Relaxed structures: amorphous As21Ge20Se39S20

A learned potential made each cell by melting and quenching, and DFT then relaxed it at 0 K.

A cell of the glass, with its volume free (As20Ge19S19Se37), relaxed in r2SCAN+rVV10:
95
Lattice="13.9386 0 0 0 13.9386 0 0 0 13.9386" pbc="T T T"
Ge 5.718 6.039 0.094
S 7.081 7.84 0.069
Se 5.9 13.215 0.068
Ge 1.068 9.637 0.357
Se 3.529 6.655 0.748
S 13.166 10.85 0.737
Se 8.879 1.867 1.172
Se 3.493 2.703 1.29
S 6.498 4.362 1.254
S 12.242 3.583 1.393
As 8.876 10.052 1.885
Se 9.437 6.156 2.047
As 11.438 7.562 2.028
Ge 0.084 0.019 2.147
Ge 6.528 12.668 2.282
Se 1.196 8.85 2.614
Se 8.845 12.361 2.617
S 11.918 13.485 2.739
As 10.681 4.36 2.941
Se 5.33 10.749 2.955
As 13.685 10.713 3.004
Se 1.569 12.347 2.986
Se 0.566 2.085 3.162
As 2.889 1.489 3.279
Se 10.628 9.391 3.409
Se 6.556 7.518 3.5
S 6.126 0.522 3.583
Se 0.202 5.323 3.666
As 7.357 9.762 3.843
As 11.93 6.187 4.056
As 4.466 4.793 4.162
As 11.789 1.189 4.399
Se 7.831 3.715 4.731
Se 3.354 6.961 4.932
Se 3.352 2.974 5.166
Ge 0.972 6.496 5.534
Ge 5.673 13.642 5.634
Se 9.903 0.321 5.662
Ge 7.021 6.863 5.729
S 13.87 8.435 5.745
Se 3.317 13.419 5.85
Se 13.426 0.506 6.032
As 6.035 4.651 6.072
S 9.173 6.785 6.342
S 11.366 3.883 6.369
Ge 9.246 4.543 6.443
S 6.6 11.87 6.636
S 6.444 1.406 6.848
Se 11.609 10.915 6.806
S 2.892 9.799 6.902
Ge 11.61 13.267 6.98
Ge 4.076 7.955 7.112
S 6.24 8.382 7.191
S 0.715 5.384 7.431
As 0.843 9.23 7.712
As 7.987 12.952 8.18
As 3.491 13.068 8.257
Se 8.672 3.572 8.543
Ge 5.22 0.885 8.642
As 11.104 3.45 8.622
Se 1.556 0.305 9.032
As 1.15 6.987 8.974
Se 4.395 3.044 9.148
Se 3.528 6.775 9.056
Ge 11.004 11.224 9.138
S 11.4 13.466 9.192
Se 8.616 10.918 9.323
Se 11.495 5.718 9.373
S 6.628 13.59 9.909
Ge 2.475 2.14 10.223
Se 1.966 10.401 10.229
Se 0.58 3.551 10.453
Se 8.859 7.832 10.54
Se 12.141 9.958 10.829
Se 5.584 9.725 11.039
As 9.76 5.63 11.07
As 0.062 11.31 11.411
Se 5.774 5.672 11.65
Ge 6.818 7.826 11.774
Ge 3.367 9.369 11.911
Se 7.063 2.408 11.994
S 11.016 2.649 12.08
S 3.331 1.608 12.184
As 2.755 7.004 12.405
Se 9.65 13.373 12.602
As 0.762 4.258 12.743
Se 11.301 6.361 12.791
Se 0.561 7.742 12.959
Ge 12.23 4.208 13.182
Ge 7.734 0.64 13.335
Ge 8.253 3.932 13.592
Se 0.347 0.175 13.728
Ge 1.731 2.128 13.664
S 2.99 10.624 13.747
As 10.931 1.121 13.796

A cell of the glass, with its volume free (As22Ge21S21Se41), relaxed in r2SCAN+rVV10:
105
Lattice="14.496 0 0 0 14.496 0 0 0 14.496" pbc="T T T"
As 13.015 1.862 0.054
Se 5.828 12.969 0.122
Se 7.501 9.448 0.183
Ge 9.704 10.314 0.519
Ge 14.279 9.756 0.76
Se 13.8 6.179 0.89
Se 11.384 0.362 1.293
S 13.084 11.598 1.287
Se 9.792 6.759 1.42
Ge 6.985 11.405 1.425
Se 9.422 1.612 1.558
S 14.483 2.646 1.623
Se 5.348 4.209 1.723
As 11.121 8.703 1.815
S 9.094 12.105 1.777
Ge 1.049 0.697 1.855
As 2.944 4.298 1.938
S 3.27 1.039 1.968
S 2.416 11.806 2.144
Se 2.965 6.718 2.378
Ge 0.652 6.854 2.737
S 0.299 9.126 2.94
Se 6.418 7.492 3.26
As 2.658 9.888 3.256
Se 11.757 3.567 3.363
Se 5.669 11.305 3.408
Ge 8.689 6.802 3.535
Se 0.03 14.207 3.771
Ge 3.606 1.387 4.15
Se 8.442 4.532 4.142
Ge 1.894 12.799 4.12
As 12.213 5.667 4.333
S 5.674 2.061 4.539
Ge 6.631 9.445 4.513
Se 0.105 5.78 4.764
S 2.109 2.877 4.881
Se 8.855 10.089 4.95
Se 3.646 13.821 5.267
As 9.867 7.977 5.424
Se 1.938 10.782 5.366
Se 12.229 11.768 5.428
As 11.403 3.751 5.706
Se 5.014 5.496 5.957
Ge 7.363 5.207 6.137
S 5.307 9.149 6.307
Ge 5.184 3.166 6.454
Se 13.391 2.64 6.573
Se 10.239 0.223 6.815
Ge 2.771 2.843 7.042
As 5.562 11.233 7.137
As 13.947 11.604 7.122
As 10.611 12.311 7.146
Se 8.489 7.028 7.161
Se 7.382 3.168 7.407
S 14.259 9.39 7.396
S 1.704 1.065 7.893
Ge 11.98 1.296 7.95
Se 2.136 4.775 8.219
Se 12.582 6.217 8.223
S 10.626 9.564 8.27
Se 3.473 11.365 8.359
Ge 12.521 8.621 8.581
As 7.807 13.017 8.808
Se 7.084 10.719 8.929
As 12.326 12.214 8.965
S 4.968 1.014 9.129
S 13.101 14.353 9.246
Se 11.08 3.07 9.289
As 0.622 3.538 9.719
Ge 2.826 0.904 9.821
S 4.326 7.397 10.139
As 9.563 6.054 10.266
Ge 6.006 13.893 10.29
As 9.229 1.948 10.351
S 9.399 12.903 10.371
Ge 4.22 12.205 10.459
Se 6.054 4.466 10.592
Ge 12.949 6.264 10.553
Se 13.233 8.572 10.881
As 3.001 9.001 10.949
Se 2.275 13.471 11.036
S 2.149 2.586 11.134
Ge 8.325 4.121 11.219
Se 8.116 7.802 11.154
S 0.291 5.179 11.269
Ge 6.022 6.676 11.464
S 11.17 5.648 11.817
Se 4.519 10.501 12.092
As 8.346 11.772 12.085
Se 6.574 0.687 12.188
Se 10.323 1.045 12.313
Se 14.324 11.264 12.417
Se 10.514 11.052 12.888
Se 1.978 8.159 13.034
S 8.331 4.171 13.5
As 7.923 13.778 13.644
As 4.994 4.285 13.819
Se 5.509 6.651 13.764
As 1.689 10.387 13.818
As 13.429 12.879 13.936
Ge 9.882 2.674 13.973
Se 2.579 4.19 14.074
Se 1.114 13.948 14.333
S 11.818 3.722 14.452
As 12.687 8.078 14.451

A cell of the glass, with its volume free (As20Ge19S19Se37), relaxed in r2SCAN+rVV10:
95
Lattice="13.9692 0 0 0 13.9692 0 0 0 13.9692" pbc="T T T"
Ge 4.277 10.322 0.373
Se 11.648 7.04 0.558
S 1.969 1.62 0.69
Se 3.349 12.464 0.684
S 7.253 12.494 0.685
Se 12.238 2.533 0.771
Se 2.6 8.692 0.812
Ge 12.043 11.685 0.799
Ge 5.378 13.697 0.905
As 9.878 5.41 0.988
Ge 13.894 0.906 1.253
Se 4.604 3.903 1.302
Se 0.904 5.178 1.527
Ge 2.391 3.399 1.996
S 10.708 13.046 1.966
Se 9.309 9.639 2.109
Se 5.832 9.693 2.062
S 13.064 10.132 2.066
Ge 11.428 8.615 2.31
As 12.938 4.098 2.437
Se 8.058 2.635 2.619
Se 8.628 6.408 2.772
Ge 3.851 8.638 2.819
S 4.964 0.519 2.968
Ge 5.729 2.614 2.973
Ge 9.794 11.572 3.388
Se 13.744 0.339 3.532
S 4.114 6.581 3.609
Ge 8.484 4.436 4.136
S 2.145 3.024 4.186
Se 7.842 12.611 4.155
As 13.929 2.574 4.33
S 11.739 7.639 4.321
S 2.989 10.058 4.353
As 5.801 7.259 4.919
As 13.447 8.929 4.983
Se 10.635 3.932 5.059
S 11.269 11.323 5.096
Se 5.165 3.309 5.178
As 6.669 10.793 5.287
Se 1.102 7.007 5.415
Se 8.332 9.133 5.843
As 6.757 4.902 5.916
Ge 2.775 8.703 6.088
As 0.623 13.456 6.483
Se 2.811 12.561 6.75
As 10.22 10.195 6.775
S 4.645 7.813 6.851
Se 10.085 13.908 7.148
As 6.635 12.392 7.156
As 13.697 7.991 7.255
Ge 10.017 3.965 7.363
Se 7.936 3.063 7.742
Se 1.409 9.686 7.753
As 8.965 12.04 7.956
Se 1.612 2.035 8.093
S 10.351 6.08 8.057
Se 4.055 4.793 8.222
Se 13.495 12.927 8.521
Se 11.537 2.63 8.628
S 7.023 6.628 8.758
Se 5.373 11.283 8.837
Ge 3.899 13.203 8.801
Se 5.327 1.197 8.944
As 9.651 1.231 9.146
Ge 3.545 2.724 9.314
Se 1.301 6.532 9.679
Se 12.267 9.275 9.658
Ge 0.847 0.482 9.77
As 13.908 4.511 9.84
Ge 8.922 6.08 9.796
As 5.514 5.494 10.018
Se 4.297 7.485 10.636
As 9.449 11.982 10.595
Se 2.603 13.204 10.799
Se 10.985 13.736 10.783
Ge 13.52 7.575 10.86
S 7.483 13.001 11.106
S 7.955 9.236 11.197
Se 8.598 4.297 11.368
Se 12.308 5.64 11.416
As 9.623 7.779 11.436
S 13.809 1.567 11.466
As 13.034 10.694 11.503
Se 3.27 3.178 11.644
As 0.931 3.529 11.913
Ge 6.03 8.356 11.953
S 5.046 10.357 12.292
S 0.258 8.982 12.433
Se 11.001 10.576 12.938
Ge 8.546 6.152 12.951
As 8.029 0.013 13.091
Se 5.991 1.323 13.224
S 6.512 6.879 13.576
Se 13.767 12.957 13.807

A cell of the glass, with its volume free (As22Ge21S21Se41), relaxed in r2SCAN+rVV10:
105
Lattice="14.5546 0 0 0 14.5546 0 0 0 14.5546" pbc="T T T"
Ge 10.952 10.077 0.238
As 8.805 12.476 0.266
Se 10.769 4.703 0.453
Se 2.818 8.317 0.555
S 11.898 11.999 0.918
Se 12.102 8.186 0.988
S 8.854 10.329 1.018
S 0.642 11.084 1.167
Ge 12.908 4.221 1.447
Ge 7.125 0.769 1.638
Se 4.894 0.125 1.983
Se 12.774 1.927 2.011
Ge 3.602 2.151 2.017
As 1.91 9.708 2.388
Se 8.646 13.63 2.38
Ge 13.431 11.538 2.476
S 7.429 2.639 2.809
S 3.524 11.211 2.856
As 10.047 6.325 3.218
Se 1.824 1.295 3.331
S 4.174 3.892 3.33
As 10.862 2.274 3.431
Se 13.262 5.376 3.483
S 13.516 13.442 3.561
Se 4.982 7.852 3.654
Se 7.75 5.881 3.834
S 13.187 9.808 3.897
As 10.938 9.984 4.211
As 7.276 8.174 4.276
As 11.259 4.563 4.494
Ge 4.335 9.969 4.539
Ge 3.167 2.575 4.833
Ge 7.04 1.913 4.906
S 6.103 11.191 5.21
As 0.362 12.72 5.272
S 8.161 0.018 5.372
Se 10.563 7.821 5.385
Se 11.805 1.36 5.516
Se 4.94 1.321 5.852
Se 10.699 11.487 6.047
Se 2.638 9.591 6.146
Se 8.426 3.384 6.196
Se 1.639 3.659 6.248
As 2.71 7.114 6.16
Se 0.73 0.068 6.433
Ge 9.635 1.337 6.435
As 12.397 6.737 6.523
Se 7.077 7.92 6.703
Ge 13.016 11.73 6.701
Ge 6.492 10.16 7.184
Se 13.826 9.472 7.292
Se 5.258 4.738 7.362
Se 10.909 5.36 7.704
S 1.099 6.771 7.758
As 4.384 6.881 8.042
Ge 3.138 3.912 8.084
Se 6.02 13.864 8.392
S 8.073 11.036 8.499
S 4.806 10.565 8.591
Se 9.979 0.645 8.664
As 0.736 11.999 8.781
Se 3.226 1.675 8.909
Se 12.988 12.734 8.913
Se 13.335 2.696 9.206
As 2.438 5.898 9.37
Ge 7.767 0.418 9.497
As 12.82 9.405 9.535
As 6.33 11.849 9.738
Ge 11.02 6.4 9.812
S 9.541 8.097 9.842
As 0.671 9.717 9.823
S 6.991 2.471 9.973
S 13.076 7.232 10.217
Se 2.021 13.251 10.382
Se 6.567 6.349 10.521
Ge 4.871 2.038 10.562
As 14.53 4.097 10.897
Ge 12.28 3.298 11.245
Se 10.359 4.675 11.36
S 3.698 8.707 11.424
Se 8.504 13.743 11.398
S 4.209 3.984 11.465
As 13.902 0.447 11.652
As 1.139 2.178 11.862
Se 4.644 0.17 12.027
Ge 9.254 8.714 11.971
Ge 5.702 7.868 12.087
Se 7.122 9.748 12.223
As 6.216 4.71 12.272
Se 0.504 10.158 12.341
Se 10.925 10.338 12.414
Ge 1.468 12.414 12.511
Se 12.014 1.512 12.744
Ge 6.791 14.367 12.926
Ge 2.763 9.658 13.207
S 9.205 7.169 13.576
S 3.309 11.791 13.636
As 11.405 6.63 13.707
Se 0.142 13.905 13.728
Se 5.419 6.357 13.883
S 7.643 1.511 14.123
As 0.898 2.557 14.306
Se 6.454 12.463 14.274
Se 3.257 2.925 14.39
Se 0.064 4.834 14.484

A cell of the glass, with its volume free (As20Ge19S19Se37), relaxed in r2SCAN+rVV10:
95
Lattice="14.0317 0 0 0 14.0317 0 0 0 14.0317" pbc="T T T"
Ge 10.143 7.184 0.02
Se 13.99 4.309 0.113
Se 11.632 1.326 0.424
Se 7.031 5.186 0.358
Se 12.633 11.592 0.376
Se 6.759 1.262 0.453
S 10.685 5.074 0.52
As 3.392 6.831 0.618
S 3.192 3.054 0.934
Ge 12.674 6.026 0.998
Se 9.192 12.426 1.466
As 2.312 13.996 1.534
S 3.658 10.766 1.877
Se 9.058 8.023 1.959
S 1.758 7.286 2.076
As 1.576 11.656 2.066
Ge 10.706 0.047 2.24
Ge 1.612 3.412 2.743
Se 0.698 1.046 2.784
Ge 5.077 2.002 3.279
As 11.193 3.452 3.289
Se 12.734 6.523 3.341
Se 9.507 1.696 3.428
Se 5.347 7.84 3.411
S 12.236 13.018 3.506
Ge 10.372 6.829 3.582
S 5.789 4.258 3.713
Se 6.905 11.351 3.701
Ge 3.018 7.606 3.927
Ge 3.789 10.671 4.12
S 9.582 4.805 4.17
As 11.077 10.061 4.633
Se 2.993 2.458 4.751
S 2.082 9.42 4.843
S 3.602 12.787 4.796
S 6.51 1.026 4.997
As 5.795 9.619 5.02
S 12.547 2.921 5.055
Ge 5.846 12.989 5.125
Ge 4.221 4.418 5.241
S 2.584 5.987 5.365
Se 9.903 8.146 5.51
As 11.544 13.471 5.614
Se 9.803 11.782 5.749
Se 13.51 12.381 6.559
As 11.068 3.256 6.725
Ge 12.502 10.207 6.663
As 7.275 3.709 7.042
S 6.336 12.137 7.161
S 3.431 0.342 7.295
S 11.505 5.41 7.257
Se 0.119 8.569 7.281
Se 5.068 4.599 7.443
As 0.693 2.357 7.801
S 0.854 4.569 8.155
S 3.176 10.747 8.165
Ge 4.414 12.62 8.219
Se 7.345 1.628 8.35
As 12.343 1.826 8.363
Se 11.093 10.017 8.601
Se 8.223 5.023 8.87
Ge 12.854 5.077 8.988
As 3.744 1.506 9.238
Se 3.135 7.689 9.333
Ge 12.966 8.756 9.307
Se 1.399 1.452 9.937
Ge 7.654 3.135 10.137
Se 6.175 9.858 10.104
Se 12.077 3.229 10.236
As 3.701 9.877 10.2
As 0.359 12.213 10.336
Se 4.592 13.552 10.381
Se 12.792 6.787 10.601
Se 0.079 9.916 11.039
Se 12.429 13.467 11.052
S 5.758 3.339 11.351
Se 2.376 4.654 11.437
As 3.765 6.637 11.399
Se 9.147 2.763 11.939
S 9.178 7.249 12.055
Se 9.162 10.781 12.193
As 1.905 12.213 12.335
Ge 6.812 10.328 12.358
As 7.006 6.69 12.455
As 7.168 13.865 12.564
Se 2.473 8.107 12.842
Ge 7.113 3.172 13.129
As 9.418 12.941 13.16
Se 1.247 0.301 13.267
Ge 12.888 13.685 13.359
Se 5.775 12.117 13.495
Ge 2.315 4.746 13.829
Se 12.348 8.085 13.881
Se 6.327 8.542 13.872
As 0.782 10.695 14.002

A cell of the glass, with its volume free (As22Ge21S21Se41), relaxed in r2SCAN+rVV10:
105
Lattice="14.448 0 0 0 14.448 0 0 0 14.448" pbc="T T T"
Se 10.689 13.4 0.483
As 2.218 13.11 0.628
Se 5.467 3.723 0.795
As 8.931 0.55 0.91
Se 2.306 2.458 0.979
Ge 9.166 5.425 1.039
Se 11.423 6.143 0.971
As 3.28 4.649 1.216
S 4.393 13.029 1.223
S 3.519 8.064 1.368
Ge 1.829 9.589 1.36
Se 7.358 7.154 1.495
S 14.432 8.265 1.568
As 12.784 9.768 1.672
As 10.449 2.165 1.998
As 10.832 8.227 2.06
Se 8.634 3.695 2.52
S 13.861 1.117 2.71
Ge 1.114 2.515 3.038
S 5.674 10.155 3.009
Ge 4.138 11.815 3.091
S 5.237 1.564 3.379
As 0.4 4.843 3.431
As 5.924 6.476 3.406
Se 1.961 10.844 3.358
Se 7.282 13.259 3.355
As 4.294 8.441 3.481
S 9.238 10.33 3.639
Se 10.486 1.134 4.178
Se 11.229 7.45 4.304
Ge 12.716 1.819 4.507
S 5.297 3.243 4.53
Se 12.823 4.213 4.565
S 2.088 1.622 4.834
Se 12.449 11.183 4.801
As 5.973 0.063 4.941
Ge 8.152 11.763 4.997
Se 2.073 5.404 5.06
Se 4.093 13.026 5.143
Ge 10.702 9.609 5.188
As 7.379 7.244 5.328
Ge 3.235 3.354 5.571
S 8.202 5.118 5.797
S 6.848 10.545 6.283
Se 13.501 0.685 6.422
S 0.917 12.286 6.453
S 9.429 12.74 6.482
Se 14.252 8.558 6.77
Ge 13.682 10.873 6.783
Se 5.514 6.904 6.911
Se 3.583 9.681 6.906
S 10.104 9.2 7.253
As 11.036 3.929 7.391
Ge 6.947 5.175 7.639
Ge 8.604 10.991 7.849
As 2.678 11.739 7.848
Ge 12.457 1.98 8.115
As 3.355 3.274 8.085
Ge 1.732 8.827 8.099
Se 5.821 3.043 8.192
Se 12.396 5.733 8.165
Se 3.021 0.883 8.263
Se 6.564 13.771 8.285
Se 12.278 11.438 8.638
Se 2.163 6.734 9.156
S 14.187 2.762 9.33
Ge 9.671 3.884 9.443
As 13.39 13.422 9.413
Se 11.363 0.337 9.455
Se 8.271 5.848 9.475
S 1.539 10.587 9.467
Se 8.42 1.92 9.59
As 6.343 11.703 9.579
Ge 4.789 14.436 9.687
Ge 13 4.497 10.091
S 4.236 12.445 10.527
Ge 6.573 3.164 10.746
Se 13.631 8.848 10.734
Ge 0.767 7.143 11.02
Se 11.069 4 11.349
Se 9.668 11.74 11.272
Se 6.92 9.008 11.353
Se 5.346 1.191 11.587
Se 13.353 12.448 11.634
As 7.467 12.622 11.619
Se 3.093 3.754 11.704
S 14.173 5.321 11.776
Se 10.381 7.705 11.753
Ge 9.078 9.614 12.185
As 1.146 2.501 12.289
Se 1.895 0.272 12.379
As 10.968 0.02 12.737
S 5.092 6.537 12.765
As 12.523 8.091 12.784
Se 1.894 7.562 13.037
As 6.354 10.753 12.963
S 12.866 1.322 13.103
Se 9.329 1.737 13.29
Ge 3.125 5.524 13.298
As 14.174 13.959 13.333
S 8.414 5.128 13.379
Se 12.085 10.209 13.827
Se 1.922 11.027 13.907
Ge 6.418 5.584 14.197
Se 8.236 10.186 14.347
